Relaxed point defects in VCuTl2Se4 (C2)

Each is one defect in a periodic cell, named by the atoms that it adds and removes. Nearby atoms may have rearranged, and its site needn't be the most stable one. Unless it was free, the lattice is the bulk crystal's, which may come from another functional.

One Cu vacancy (Cu7Se32Tl16V8), relaxed in r2SCAN+rVV10:
63
Lattice="12.0371 0 -0.0773 3.4367 10.9764 -6.2581 0 21.9529 0" pbc="T T T"
Se 11.275 16.385 -5.754
Se 11.289 21.875 -5.789
Se 11.286 27.345 -5.769
Se 5.266 30.099 -5.758
Se 11.268 10.869 -5.724
Se 5.224 13.642 -5.71
Se 5.268 19.133 -5.701
Se 5.266 24.608 -5.74
Se 8.918 8.296 -4.479
Se 8.944 13.803 -4.476
Se 2.91 16.548 -4.487
Se 8.977 19.303 -4.463
Se 8.949 24.779 -4.471
Se 2.928 11.064 -4.428
Se 2.933 22.033 -4.432
Se 2.955 27.518 -4.424
Tl 6.093 11.105 -4.062
Tl 12.168 13.714 -4.098
Tl 6.026 16.393 -4.068
Tl 12.147 19.255 -4.043
Tl 6.095 21.954 -3.951
Tl 12.103 24.749 -3.951
Tl 6.112 27.486 -3.956
Tl 12.079 8.138 -3.923
Tl 9.379 10.978 -2.384
Tl 3.371 13.773 -2.384
Tl 9.362 16.51 -2.38
Tl 3.395 19.114 -2.413
Tl 9.448 5.417 -2.268
Tl 3.326 8.278 -2.293
Tl 9.38 22.081 -2.274
Tl 3.306 24.69 -2.237
Se 6.496 8.327 -1.873
Se 12.541 11.057 -1.903
Se 6.525 13.802 -1.865
Se 12.519 16.542 -1.911
Se 6.556 19.272 -1.857
Se 12.545 22.041 -1.908
Se 6.53 24.779 -1.859
Se 12.564 5.571 -1.849
Se 10.249 2.666 -0.625
Se 4.199 5.408 -0.581
Se 10.205 8.157 -0.635
Se 10.208 13.631 -0.595
Se 4.188 16.368 -0.566
Se 10.207 19.122 -0.577
Se 4.206 21.846 -0.611
Se 4.185 10.898 -0.546
V 0 1.398 0
Cu 6.019 1.356 -0.039
V 6.019 4.122 -0.039
V 0 6.864 0
Cu 6.019 6.867 -0.039
Cu 0 9.599 0
V 6.019 9.616 -0.039
Cu 6.019 12.347 -0.039
V 0 12.353 0
Cu 0 15.086 0
V 6.019 15.093 -0.039
V 0 17.84 0
Cu 6.019 17.821 -0.039
Cu 0 20.583 0
V 6.019 20.568 -0.039
